Relaxed surfaces of TcLiZn6Mo16O56 (P1)

Miller indices refer to the conventional cell with roughly a = 10.6 Å, b = 11.7 Å, c = 15.5 Å, alpha = 48.6°, beta = 84.7°, gamma = 86.5°. A slab's termination, or an adsorbate's site, needn't be the most stable one. Unless it was free, the lattice is the bulk crystal's, which may come from another functional.

A (010) slab (2 Li, 32 Mo, 112 O, 2 Tc and 12 Zn atoms, net moment 8 μB), relaxed in r2SCAN with the first 85 atoms held:
160
Lattice="10.6459 0 0 -1.3691 15.4848 0 0 0 32.3485" pbc="T T F"
O 7.928 6.794 11.694
O 7.186 14.512 11.67
O 0.37 12.289 11.803
O 5.548 12.42 11.849
O 2.098 14.36 11.843
O 1.059 4.586 11.877
O 6.26 4.724 11.859
O 2.725 6.728 11.863
Mo 7.672 14.723 13.324
Mo 8.355 7 13.358
O 3.919 3.651 13.509
Mo 3.052 6.935 13.541
O 9.325 14.183 13.511
Mo 2.359 14.617 13.529
O 10.049 6.444 13.6
O 3.333 11.394 13.594
O 8.653 11.446 13.646
Zn -0.274 12.465 13.65
O 9.365 3.696 13.683
Li 5.743 4.759 13.719
O 8.884 1.016 13.822
Zn 5.083 12.467 13.752
O 3.549 0.942 13.936
Tc 0.376 4.74 13.947
O 4.663 6.462 13.865
O 8.197 8.778 13.852
O 2.816 8.708 14.032
O 3.966 14.086 13.971
O 7.341 5.999 14.288
O 6.651 13.706 14.292
O 1.2 13.653 14.396
O 1.396 3.117 14.498
O 6.772 3.141 14.458
O 1.953 5.856 14.465
O 0.741 10.926 14.466
O 6.093 10.963 14.544
Mo 3.124 2.644 14.628
Mo 8.371 2.62 14.745
Mo 2.397 10.433 14.705
Mo 7.746 10.418 14.727
O 7.555 1.033 16.074
O 3.839 3.125 16.14
O 6.796 8.787 16.083
O 2.082 1.043 16.24
O 3.036 10.958 16.238
O 8.985 3.218 16.274
O 1.343 8.87 16.289
O 8.433 10.873 16.263
Mo 6.351 8.554 17.748
Mo 7.084 0.811 17.75
Mo 1.745 0.897 17.925
O 0.72 4.216 17.934
O 5.436 1.339 17.967
Zn 4.372 3.06 18.028
O 6.093 4.075 18.026
Mo 1.056 8.67 17.981
O 4.706 9.088 17.987
O 5.398 11.824 18.037
O 0.051 11.905 18.011
Zn 9.646 3.109 18.114
Zn 3.678 10.838 18.089
O 0.129 1.493 18.249
O 6.524 6.764 18.215
Zn 8.952 10.823 18.162
O 5.874 14.529 18.238
O -0.564 9.206 18.368
O 1.25 6.883 18.457
O 0.507 14.61 18.462
O 8.107 1.831 18.707
O 3.339 4.642 18.731
O 7.396 9.556 18.701
O 2.883 1.908 18.775
O 2.187 9.677 18.841
O 2.658 12.425 18.816
O 8.638 4.599 18.946
Mo 1.697 5.137 19.048
O 7.966 12.309 18.985
Mo 6.978 5.134 19.093
Mo 0.999 12.883 19.094
Mo 6.302 12.867 19.117
O 7.924 6.793 20.454
O 7.297 14.56 20.478
O 1.108 4.57 20.588
O 6.285 4.701 20.633
O 5.629 12.49 20.644
O 6.26 8.124 6.955
O 6.188 1.144 7.725
O 0.948 1.107 7.808
O 0.974 9.15 8.023
Mo 6.284 8.447 8.606
O 7.615 9.569 8.933
O 4.741 9.19 9.054
Mo 6.9 0.935 9.237
O 8.453 1.779 9.239
O 0.676 4.183 9.242
O 6.016 4.152 9.239
O -0.159 11.916 9.183
O 5.231 11.91 9.254
Mo 1.564 0.948 9.366
O 3.111 1.791 9.439
O 6.516 6.839 9.523
O 5.764 14.574 9.509
Zn 3.699 10.736 9.621
Zn 8.952 10.739 9.638
Mo 0.976 8.74 9.657
O 0.415 14.6 9.733
Zn 4.512 3.045 9.831
Zn 9.773 3.054 9.811
O 1.129 6.874 9.775
O 2.497 12.318 9.825
O 3.3 4.59 10.096
O 7.822 12.273 10.112
O 8.591 4.533 10.224
Mo 0.878 12.852 10.238
Mo 1.651 5.143 10.337
Mo 6.943 5.163 10.346
Mo 6.198 12.916 10.311
O 5.803 1.654 10.429
O -0.529 9.345 10.377
O 2.334 9.586 10.412
O 0.406 1.701 10.476
O 2.828 6.638 20.536
O 2.124 14.475 20.552
O 0.42 12.371 20.66
Mo 8.399 6.994 22.114
Mo 3.099 6.976 22.212
Mo 2.449 14.781 22.219
Mo 7.698 14.757 22.153
O -0.567 6.562 22.297
O 9.425 3.865 22.428
O 3.386 11.645 22.415
O -1.219 14.328 22.405
O 4.08 3.917 22.517
Zn 0.504 4.805 22.473
O 2.726 8.773 22.538
O 8.754 11.634 22.543
Li 5.122 12.558 22.536
O 4.101 14.477 22.538
O 3.367 1.053 22.614
Zn 5.813 4.834 22.566
O 4.753 6.591 22.622
O 8.097 8.746 22.64
O 8.723 1.01 22.69
Tc -0.211 12.626 22.784
O 7.415 5.948 23.09
O 2 5.988 23.133
O 6.735 13.69 23.062
O 6.051 10.846 23.185
O 1.417 13.702 23.21
O 1.41 3.23 23.306
O 6.757 3.226 23.277
Mo 2.497 10.484 23.315
O 0.748 10.977 23.323
Mo 3.101 2.756 23.403
Mo 8.449 2.757 23.384
Mo 7.703 10.433 23.399
O 3.076 10.472 24.895
O 3.577 2.716 25.018
O 8.941 2.815 24.993
O 8.051 10.425 25.048

A (010) slab (2 Li, 32 Mo, 112 O, 2 Tc and 12 Zn atoms, net moment 8 μB), relaxed in r2SCAN with the first 88 atoms held:
160
Lattice="10.6459 0 0 -1.3691 15.4848 0 0 0 32.3559" pbc="T T F"
O 7.555 1.033 11.694
O 6.796 8.787 11.703
O 3.839 3.125 11.76
O 2.082 1.043 11.86
O 8.985 3.218 11.894
O 1.343 8.87 11.91
O 8.433 10.873 11.883
O 3.036 10.958 11.858
Mo 7.084 0.811 13.37
Mo 6.351 8.554 13.368
Mo 1.745 0.897 13.545
O 5.436 1.339 13.587
Zn 4.372 3.06 13.648
O 6.093 4.075 13.646
O 0.72 4.216 13.554
Mo 1.056 8.67 13.601
O 4.706 9.088 13.607
O 0.051 11.905 13.631
Zn 9.646 3.109 13.734
Zn 3.678 10.838 13.709
O 5.398 11.824 13.657
O 6.524 6.764 13.835
Zn 8.952 10.823 13.782
O 0.129 1.493 13.869
O 5.874 14.529 13.858
O -0.564 9.206 13.988
O 1.25 6.883 14.077
O 0.507 14.61 14.082
O 8.107 1.831 14.327
O 7.396 9.556 14.321
O 2.883 1.908 14.395
O 3.339 4.642 14.351
O 2.658 12.425 14.436
O 2.187 9.677 14.461
O 8.638 4.599 14.566
O 7.966 12.309 14.605
Mo 1.697 5.137 14.668
Mo 6.978 5.134 14.713
Mo 0.999 12.883 14.714
Mo 6.302 12.867 14.737
O 7.924 6.793 16.074
O 7.297 14.56 16.098
O 1.108 4.57 16.208
O 2.835 6.641 16.247
O 6.285 4.701 16.253
O 0.427 12.352 16.282
O 5.629 12.49 16.264
O 2.093 14.494 16.267
Mo 8.409 7.004 17.729
Mo 7.724 14.766 17.762
O 10.063 6.464 17.915
Mo 3.097 6.898 17.933
O 3.287 11.417 17.913
Mo 2.42 14.7 17.945
O 4.071 3.675 17.999
O -1.229 14.21 18.004
O 9.39 3.727 18.05
Zn 0.464 4.746 18.054
O 8.733 11.462 18.087
Li 5.112 12.524 18.123
Zn 5.821 4.748 18.156
O 8.253 8.782 18.226
O 8.934 1.059 18.257
O 2.917 8.708 18.34
O 4.031 14.228 18.269
O 3.554 0.989 18.437
O 4.704 6.367 18.376
Tc -0.255 12.506 18.351
O 7.388 5.987 18.697
O 6.709 13.765 18.692
O 1.938 5.934 18.801
O 1.478 3.207 18.87
O 6.831 3.244 18.948
O 0.765 10.883 18.902
O 6.141 10.907 18.862
O 1.322 13.622 18.87
Mo 2.492 10.41 19.032
Mo 3.135 2.714 19.11
Mo 8.483 2.699 19.132
Mo 7.739 10.386 19.15
O 7.533 1.068 20.487
O 6.923 8.799 20.479
O 3.207 10.891 20.544
O 3.774 3.239 20.643
O 1.45 8.809 20.644
O 2.08 1.151 20.694
O 9.171 3.154 20.667
O 8.354 10.983 20.679
O 8.609 7.237 7.069
O 8.466 14.391 7.728
O 3.11 14.361 7.775
O 3.141 6.443 7.967
Mo 8.367 7.085 8.729
O 7.037 6.022 8.967
O 4.008 3.675 9.151
O 3.319 11.388 9.229
O 6.2 13.759 9.249
Mo 7.752 14.608 9.239
O 9.418 3.605 9.298
O 8.624 11.421 9.274
Mo 2.452 14.585 9.308
O 0.888 13.772 9.364
O 8.871 0.959 9.493
O 9.851 6.346 9.484
O 8.056 8.782 9.458
O 3.629 0.948 9.598
Li 5.663 4.822 9.596
Mo 3.093 6.858 9.6
O 2.804 8.715 9.713
Tc 0.29 4.747 9.809
Zn -0.499 12.536 9.849
Zn 4.858 12.516 9.81
O 1.451 3.146 10.048
O 6.803 3.17 10.056
Mo 3.172 2.65 10.232
O 0.717 11.013 10.163
O 4.577 6.372 10.324
Mo 2.365 10.431 10.349
O 6.06 11.042 10.252
Mo 8.377 2.578 10.372
O 1.764 5.91 10.396
Mo 7.694 10.407 10.368
O 8.855 13.911 10.442
O 3.574 13.859 10.472
Mo 7.104 0.861 22.164
Mo 6.47 8.6 22.165
Mo 1.118 8.681 22.334
O 0.086 11.86 22.278
Mo 1.785 0.954 22.387
O 5.43 1.297 22.39
O 0.765 4.078 22.444
O 4.796 9.023 22.372
Zn 4.372 3.099 22.532
O 6.098 4.005 22.494
Zn 3.729 10.827 22.463
Zn 9.031 10.872 22.544
O 5.452 11.725 22.48
Zn 9.702 3.09 22.59
O -0.536 9.168 22.636
O 0.129 1.386 22.738
O 6.804 6.861 22.702
O 6.088 14.597 22.685
O 1.408 6.941 22.9
O 0.744 14.683 22.884
O 8.1 1.925 23.102
O 7.448 9.67 23.106
O 2.78 12.489 23.079
O 3.447 4.747 23.233
O 2.21 9.753 23.173
O 2.873 2.004 23.254
O 8.095 12.425 23.347
Mo 1.083 12.872 23.324
O 8.755 4.657 23.354
Mo 7.062 5.13 23.439
Mo 1.749 5.151 23.437
Mo 6.393 12.877 23.419
O 0.668 12.584 24.931
O 6.558 5.108 25.045
O 5.882 12.851 25.022
O 1.32 4.959 25.055
